Relaxed structures from a DFT study of the Σ59 (553)[1-10] symmetric tilt grain boundary in CsCl-type IrAl

They can include metastable forms and reference structures, such as a clean host or a free molecule. Learned potentials proposed many of the starting structures, and made any amorphous part.

One form of the boundary (70 Al and 70 Ir atoms), relaxed in r2SCAN:
140
Lattice="4.2336 0 0 -2.1168 16.2594 0 0 0 28.4114" pbc="T T T"
Al 1.058 14.105 0.259
Ir 3.175 2.833 0.425
Al 3.175 7.789 0.593
Ir -1.058 12.74 0.846
Al 1.058 1.457 1.048
Ir 1.058 6.419 1.182
Al 1.058 11.333 1.402
Ir 3.175 0.061 1.54
Al 3.175 5.06 1.853
Ir -1.058 9.976 1.924
Al -1.058 14.953 2.247
Ir 1.058 3.694 2.38
Al 1.058 8.605 2.54
Ir 1.058 13.531 2.769
Al 3.175 2.339 2.934
Ir 3.175 7.261 3.1
Ir 1.058 0.954 3.478
Al -1.058 12.162 3.452
Al 1.058 5.869 3.821
Ir 1.058 10.764 3.847
Al 1.058 15.75 3.932
Ir 3.175 4.491 4.33
Ir -1.058 14.495 4.786
Ir 1.058 8.184 5.031
Al -1.058 9.676 5.082
Ir 3.175 1.551 5.247
Al 1.058 12.875 5.275
Al 1.058 3.052 5.418
Al 3.175 6.768 5.629
Ir 1.058 5.506 6.336
Al 1.058 15.431 6.411
Ir 1.058 10.496 6.581
Ir 1.058 0.617 6.91
Al -1.058 11.814 7.111
Al 3.175 2.055 7.6
Al 1.058 8.091 7.622
Ir 1.058 13.205 7.74
Al 3.175 4.938 7.885
Ir 1.058 3.375 8.128
Al -1.058 14.595 8.104
Ir -1.058 9.564 8.45
Ir 1.058 15.947 8.862
Al 1.058 10.949 9.024
Ir 1.058 5.962 9.154
Al 1.058 1.102 9.375
Al 3.175 7.316 9.605
Ir -1.058 12.395 9.648
Ir 3.175 2.431 10.069
Al 1.058 13.75 10.204
Ir 1.058 8.726 10.315
Al 1.058 3.83 10.565
Ir -1.058 15.137 10.776
Al -1.058 10.117 10.891
Ir 3.175 5.176 11.161
Al 3.175 0.252 11.354
Ir 1.058 11.508 11.543
Al 1.058 6.548 11.648
Ir 1.058 1.615 11.963
Al -1.058 12.892 12.12
Ir 3.175 7.931 12.255
Al 3.175 2.994 12.535
Ir 1.058 14.271 12.713
Al 1.058 9.296 12.839
Ir 1.058 4.355 13.106
Al -1.058 15.651 13.267
Ir -1.058 10.681 13.464
Al 3.175 5.737 13.646
Ir 3.175 0.769 13.874
Al 1.058 12.048 14.083
Ir 1.058 7.112 14.191
Al 1.058 2.154 14.465
Ir -1.058 13.427 14.631
Al -1.058 8.471 14.798
Ir 3.175 3.519 15.051
Al 1.058 14.802 15.253
Ir 1.058 9.841 15.388
Al 1.058 4.926 15.607
Ir -1.058 16.198 15.745
Ir 3.175 6.283 16.129
Al -1.058 11.199 16.059
Al 3.175 1.306 16.453
Ir 1.058 12.566 16.586
Al 1.058 7.654 16.746
Ir 1.058 2.728 16.974
Al -1.058 13.92 17.14
Ir -1.058 8.998 17.305
Al 3.175 4.098 17.658
Ir 1.058 15.305 17.684
Al 1.058 10.39 18.027
Al 1.058 0.509 18.138
Ir 1.058 5.496 18.052
Ir -1.058 11.768 18.536
Ir 3.175 1.764 18.991
Ir 1.058 8.075 19.237
Al 3.175 6.584 19.288
Al 1.058 3.384 19.481
Ir -1.058 14.709 19.453
Al 1.058 13.207 19.624
Al -1.058 9.492 19.834
Ir 1.058 10.754 20.542
Al 1.058 0.829 20.616
Ir 1.058 5.763 20.787
Ir 1.058 15.643 21.115
Al 3.175 4.445 21.316
Al 1.058 8.168 21.828
Al -1.058 14.205 21.805
Ir 1.058 3.055 21.945
Al -1.058 11.321 22.091
Al 3.175 1.665 22.309
Ir 1.058 12.884 22.334
Ir 3.175 6.696 22.656
Ir 1.058 0.313 23.067
Al 1.058 5.311 23.229
Ir 1.058 10.297 23.359
Al 1.058 15.157 23.581
Al -1.058 8.943 23.811
Ir 3.175 3.865 23.853
Ir -1.058 13.828 24.275
Al 1.058 2.509 24.41
Ir 1.058 7.533 24.521
Al 1.058 12.429 24.771
Ir 3.175 1.123 24.981
Al 3.175 6.143 25.096
Ir -1.058 11.083 25.367
Al -1.058 16.007 25.56
Ir 1.058 4.752 25.749
Al 1.058 9.712 25.853
Ir 1.058 14.644 26.169
Al 3.175 3.367 26.325
Ir -1.058 8.328 26.461
Al -1.058 13.266 26.741
Ir 1.058 1.988 26.919
Al 1.058 6.963 27.045
Ir 1.058 11.904 27.312
Al 3.175 0.608 27.472
Ir 3.175 5.578 27.669
Al -1.058 10.523 27.852
Ir -1.058 15.49 28.08
Al 1.058 4.211 28.289
Ir 1.058 9.147 28.397

One form of the boundary (70 Al and 70 Ir atoms), relaxed in r2SCAN:
140
Lattice="4.2336 0 0 -2.1168 16.2594 0 0 0 28.4513" pbc="T T T"
Al 1.058 1.687 0.108
Ir 1.058 6.653 0.201
Al 1.058 11.559 0.435
Ir 3.175 0.292 0.665
Al 3.175 5.305 0.868
Ir -1.058 10.195 0.944
Al -1.058 15.144 1.281
Ir 1.058 3.928 1.43
Al 1.058 8.831 1.551
Ir 1.058 13.741 1.813
Al 3.175 2.568 2.009
Ir 3.175 7.477 2.129
Al -1.058 12.329 2.498
Ir 1.058 1.206 2.588
Al 1.058 6.114 2.81
Ir 1.058 10.948 2.903
Al 1.058 16.019 3.118
Ir 3.175 4.748 3.364
Ir -1.058 14.581 3.677
Ir 1.058 8.32 4.028
Al 1.058 3.455 4.126
Al -1.058 9.831 4.051
Al 1.058 13.075 4.394
Ir 3.175 2.051 4.47
Al 3.175 6.986 4.726
Al 1.058 0.601 5.099
Ir 1.058 5.643 5.365
Ir 1.058 15.479 5.47
Ir 1.058 10.488 5.645
Al -1.058 11.743 6.25
Al 1.058 8.044 6.643
Al 3.175 1.47 6.778
Ir 1.058 3.003 6.795
Al 3.175 4.733 6.75
Ir 1.058 13.122 6.914
Al -1.058 14.569 6.923
Ir -1.058 9.391 7.473
Ir 1.058 5.719 8.132
Al 1.058 10.8 8.091
Ir 1.058 15.654 8.137
Al 1.058 0.806 8.475
Al 3.175 7.093 8.597
Ir -1.058 12.176 8.774
Ir 3.175 2.231 9.083
Ir 1.058 8.496 9.325
Al 1.058 13.494 9.378
Al 1.058 3.611 9.461
Al -1.058 9.894 9.928
Ir -1.058 14.888 9.974
Ir 3.175 4.944 10.16
Al 3.175 0.033 10.5
Ir 1.058 11.261 10.631
Al 1.058 6.306 10.65
Ir 1.058 1.42 11.026
Al -1.058 12.658 11.235
Ir 3.175 7.697 11.272
Al 3.175 2.794 11.578
Al 1.058 9.046 11.875
Ir 1.058 14.03 11.861
Ir 1.058 4.138 12.126
Al -1.058 15.434 12.389
Ir -1.058 10.436 12.52
Al 3.175 5.509 12.665
Ir 3.175 0.556 12.978
Al 1.058 11.804 13.147
Ir 1.058 6.88 13.219
Al 1.058 1.956 13.547
Ir -1.058 13.189 13.744
Al -1.058 8.234 13.838
Ir 3.175 3.313 14.096
Al 1.058 14.572 14.333
Ir 1.058 9.606 14.427
Al 1.058 4.7 14.661
Ir -1.058 15.968 14.891
Al -1.058 10.954 15.094
Ir 3.175 6.064 15.169
Al 3.175 1.115 15.507
Ir 1.058 12.332 15.656
Al 1.058 7.429 15.777
Ir 1.058 2.518 16.038
Al -1.058 13.692 16.235
Ir -1.058 8.782 16.355
Al 3.175 3.93 16.724
Ir 1.058 15.053 16.813
Al 1.058 10.146 17.036
Ir 1.058 5.312 17.129
Al 1.058 0.24 17.344
Ir -1.058 11.512 17.59
Ir 3.175 1.679 17.903
Al 3.175 6.428 18.277
Ir 1.058 7.939 18.253
Al 1.058 12.804 18.352
Al 1.058 3.185 18.619
Ir -1.058 14.208 18.696
Al -1.058 9.274 18.951
Al 1.058 15.658 19.324
Ir 1.058 10.616 19.591
Ir 1.058 0.781 19.696
Ir 1.058 5.771 19.871
Al 3.175 4.517 20.476
Al 1.058 8.215 20.869
Al -1.058 11.526 20.976
Ir 1.058 13.256 21.021
Al -1.058 14.789 21.003
Al 3.175 1.691 21.148
Ir 1.058 3.137 21.14
Ir 3.175 6.868 21.698
Al 1.058 5.46 22.316
Ir 1.058 0.605 22.363
Ir 1.058 10.541 22.357
Al 1.058 15.453 22.701
Al -1.058 9.166 22.823
Ir 3.175 4.083 22.999
Ir -1.058 14.029 23.309
Al 1.058 2.766 23.604
Ir 1.058 7.763 23.551
Al 1.058 12.649 23.687
Ir 3.175 1.372 24.199
Al 3.175 6.365 24.154
Ir -1.058 11.315 24.385
Al -1.058 16.227 24.725
Ir 1.058 4.998 24.857
Al 1.058 9.954 24.876
Ir 1.058 14.84 25.252
Al 3.175 3.601 25.461
Ir -1.058 8.562 25.498
Al -1.058 13.465 25.803
Ir 1.058 2.229 26.087
Al 1.058 7.213 26.101
Ir 1.058 12.121 26.351
Al 3.175 0.826 26.615
Ir 3.175 5.823 26.745
Al -1.058 10.75 26.891
Ir -1.058 15.703 27.204
Al 1.058 4.456 27.372
Ir 1.058 9.38 27.445
Al 1.058 14.304 27.772
Ir 3.175 3.07 27.969
Al 3.175 8.026 28.064
Ir -1.058 12.947 28.322

One form of the boundary (68 Al and 68 Ir atoms), relaxed in r2SCAN:
136
Lattice="4.2336 0 0 -2.1168 16.2594 0 0 0 27.4843" pbc="T T T"
Al 0 1.293 0.129
Ir 0 6.258 0.228
Al 0 11.186 0.524
Ir 0 16.167 0.731
Al 2.117 4.897 0.815
Ir 2.117 9.816 1.072
Al 2.117 14.775 1.336
Ir 0 3.52 1.418
Al 0 8.464 1.663
Ir 0 13.4 1.912
Al 2.117 2.129 2.04
Ir 2.117 7.09 2.185
Al 2.117 12.01 2.485
Ir 0 0.722 2.618
Al 0 5.755 2.755
Ir 0 10.655 3.017
Ir 2.117 4.391 3.35
Al 0 15.596 3.304
Al 2.117 9.268 3.638
Ir 2.117 14.197 3.849
Al 0 2.997 3.895
Ir 0 7.915 4.143
Ir 2.117 1.596 4.479
Al 0 12.831 4.604
Al 2.117 6.613 4.878
Ir 2.117 11.459 4.966
Al 0 0.18 5.127
Ir 0 5.238 5.234
Al 0 10.108 5.622
Ir 0 15.091 5.803
Al 2.117 3.809 5.914
Ir 2.117 8.761 6.15
Ir 0 2.427 6.261
Al 2.117 13.668 6.374
Al 0 4.632 7.541
Al 2.117 11.106 7.495
Al 2.117 1.227 7.575
Ir 2.117 6.131 7.562
Al 0 7.863 7.607
Ir 2.117 16.086 7.595
Ir 0 12.638 8.1
Ir 0 2.506 8.867
Ir 2.117 8.878 8.911
Al 2.117 13.935 8.899
Al 2.117 3.902 9.198
Al 0 10.288 9.335
Ir 0 15.329 9.461
Ir 0 5.364 9.828
Al 0 0.357 10.079
Ir 2.117 11.649 10.068
Al 2.117 6.736 10.214
Al 0 13.053 10.623
Ir 2.117 1.77 10.702
Ir 0 8.085 10.888
Al 0 3.157 11.229
Al 2.117 9.438 11.401
Ir 2.117 14.401 11.373
Ir 2.117 4.553 11.751
Al 0 15.803 11.93
Ir 0 10.841 12.007
Al 0 5.926 12.304
Ir 0 0.914 12.585
Al 2.117 12.187 12.613
Ir 2.117 7.272 12.859
Al 2.117 2.31 13.134
Ir 0 13.577 13.251
Al 0 8.636 13.381
Ir 0 3.695 13.706
Al 2.117 14.967 13.871
Ir 2.117 10.002 13.97
Al 2.117 5.073 14.266
Ir 2.117 0.092 14.473
Al 0 11.362 14.557
Ir 0 6.443 14.814
Al 0 1.485 15.078
Ir 2.117 12.739 15.16
Al 2.117 7.796 15.405
Ir 2.117 2.859 15.654
Al 0 14.13 15.782
Ir 0 9.169 15.928
Al 0 4.249 16.227
Ir 2.117 15.538 16.36
Al 2.117 10.504 16.497
Ir 2.117 5.605 16.759
Al 2.117 0.663 17.046
Ir 0 11.869 17.092
Al 0 6.992 17.38
Ir 0 2.062 17.591
Al 2.117 13.262 17.637
Ir 2.117 8.345 17.885
Ir 0 14.663 18.221
Al 2.117 3.428 18.346
Al 0 9.647 18.62
Ir 0 4.801 18.708
Al 2.117 16.08 18.869
Ir 2.117 11.021 18.976
Al 2.117 6.152 19.364
Ir 2.117 1.169 19.545
Al 0 12.45 19.656
Ir 0 7.498 19.892
Ir 2.117 13.832 20.004
Al 0 2.591 20.116
Al 0 5.153 21.237
Ir 0 0.173 21.337
Al 2.117 8.396 21.349
Ir 0 10.128 21.304
Al 2.117 11.628 21.283
Al 0 15.033 21.318
Ir 2.117 3.621 21.842
Al 0 2.325 22.642
Ir 2.117 13.753 22.609
Ir 0 7.381 22.653
Al 0 12.358 22.941
Al 2.117 5.972 23.077
Ir 2.117 0.931 23.204
Ir 2.117 10.895 23.57
Ir 0 4.61 23.81
Al 2.117 15.902 23.821
Al 0 9.523 23.956
Al 2.117 3.207 24.365
Ir 0 14.489 24.445
Ir 2.117 8.174 24.63
Al 2.117 13.102 24.971
Ir 0 1.858 25.115
Al 0 6.821 25.143
Ir 0 11.706 25.493
Al 2.117 0.457 25.672
Ir 2.117 5.418 25.749
Al 2.117 10.333 26.046
Ir 2.117 15.346 26.327
Al 0 4.073 26.355
Ir 0 8.988 26.601
Al 0 13.949 26.876
Ir 2.117 2.683 26.993
Al 2.117 7.624 27.123
Ir 2.117 12.565 27.448

The cleaved cell (70 Al and 70 Ir atoms), relaxed in r2SCAN:
140
Lattice="4.2336 0 0 -2.1168 16.2594 0 0 0 41.4114" pbc="T T F"
Al 1.059 15.442 6.722
Ir 1.059 10.502 7.035
Ir 1.059 0.547 7.316
Al -1.058 11.854 7.273
Al 3.176 2.004 7.664
Ir 1.059 13.223 7.994
Al 1.059 8.229 8.119
Al -1.058 14.543 8.338
Ir 1.059 3.283 8.428
Al 3.176 4.704 8.712
Ir -1.058 9.584 8.75
Ir 1.059 15.954 9.204
Al 1.059 10.987 9.351
Ir 1.059 6.005 9.467
Al 1.059 1.091 9.699
Al 3.176 7.348 9.864
Ir -1.058 12.396 9.947
Ir 3.176 2.428 10.328
Al 1.059 13.744 10.446
Ir 1.059 8.753 10.672
Al 1.059 3.813 10.829
Ir -1.058 15.129 11.074
Al -1.058 10.133 11.196
Ir 3.176 5.176 11.439
Al 3.176 0.242 11.654
Al 1.059 6.552 11.942
Ir 1.059 11.522 11.864
Ir 1.059 1.616 12.247
Al -1.058 12.9 12.41
Ir 3.176 7.931 12.568
Al 3.176 2.993 12.8
Ir 1.059 14.268 13.008
Al 1.059 9.308 13.164
Ir 1.059 4.357 13.382
Al -1.058 15.649 13.552
Ir -1.058 10.689 13.774
Al 3.176 5.738 13.944
Ir 3.176 0.773 14.163
Al 1.059 12.056 14.389
Ir 1.059 7.111 14.49
Al 1.059 2.159 14.748
Ir -1.058 13.431 14.93
Al -1.058 8.473 15.097
Ir 3.176 3.52 15.332
Al 1.059 14.808 15.542
Ir 1.059 9.845 15.694
Al 1.059 4.926 15.891
Ir -1.058 16.204 16.035
Ir 3.176 6.283 16.422
Al -1.058 11.205 16.36
Al 3.176 1.312 16.739
Ir 1.059 12.574 16.888
Al 1.059 7.655 17.039
Ir 1.059 2.732 17.261
Al -1.058 13.929 17.433
Ir -1.058 8.998 17.604
Al 3.176 4.102 17.942
Ir 1.059 15.317 17.975
Ir 1.059 5.499 18.339
Al 1.059 10.393 18.322
Al 1.059 0.518 18.428
Ir -1.058 11.776 18.833
Ir 3.176 1.782 19.278
Ir 1.059 8.077 19.533
Al 3.176 6.584 19.582
Ir -1.058 14.718 19.746
Al 1.059 3.384 19.767
Al 1.059 13.216 19.911
Al -1.058 9.496 20.127
Ir 1.059 10.763 20.832
Al 1.059 0.827 20.911
Ir 1.059 5.753 21.071
Ir 1.059 15.644 21.413
Al 3.176 4.431 21.591
Al 1.059 8.171 22.111
Al -1.058 14.206 22.099
Ir 1.059 3.048 22.237
Al -1.058 11.33 22.379
Al 3.176 1.658 22.613
Ir 1.059 12.89 22.629
Ir 3.176 6.696 22.923
Ir 1.059 0.312 23.367
Al 1.059 5.308 23.507
Ir 1.059 10.304 23.642
Al 1.059 15.16 23.88
Ir 3.176 3.859 24.135
Al -1.058 8.95 24.083
Ir -1.058 13.836 24.575
Al 1.059 2.501 24.708
Ir 1.059 7.539 24.785
Al 1.059 12.437 25.066
Ir 3.176 1.119 25.29
Al 3.176 6.144 25.359
Ir -1.058 11.093 25.643
Al -1.058 16.009 25.866
Ir 1.059 4.749 26.018
Al 1.059 9.723 26.128
Ir 1.059 14.651 26.477
Al 3.176 3.355 26.611
Ir -1.058 8.338 26.722
Al -1.058 13.266 27.044
Ir 1.059 1.975 27.223
Al 1.059 6.977 27.293
Ir 1.059 11.907 27.599
Al 3.176 0.599 27.815
Ir 3.176 5.582 27.916
Al -1.058 10.538 28.123
Ir -1.058 15.489 28.399
Al 1.059 4.203 28.533
Ir 1.059 9.164 28.666
Al 1.059 14.105 28.97
Ir 3.176 2.819 29.123
Al 3.176 7.806 29.251
Ir -1.058 12.729 29.549
Al 1.059 1.429 29.792
Ir 1.059 6.426 29.813
Al 1.059 11.35 30.141
Ir 3.176 0.043 30.33
Al 3.176 5.05 30.477
Ir -1.058 9.982 30.618
Al -1.058 14.938 30.944
Ir 1.059 3.673 31.025
Al 1.059 8.623 31.207
Ir 1.059 13.551 31.432
Al 3.176 2.288 31.662
Ir 3.176 7.273 31.736
Al -1.058 12.129 32.248
Ir 1.059 0.88 32.258
Al 1.059 5.904 32.351
Ir 1.059 10.785 32.6
Ir 3.176 4.534 32.926
Al 1.059 15.813 33.027
Al -1.058 9.514 33.341
Ir -1.058 14.357 33.33
Al 1.059 3.146 33.64
Ir 1.059 8.108 33.619
Al 1.059 12.976 33.896
Ir 3.176 1.867 34.01
Al 3.176 6.759 34.348
Ir 1.059 5.427 34.689
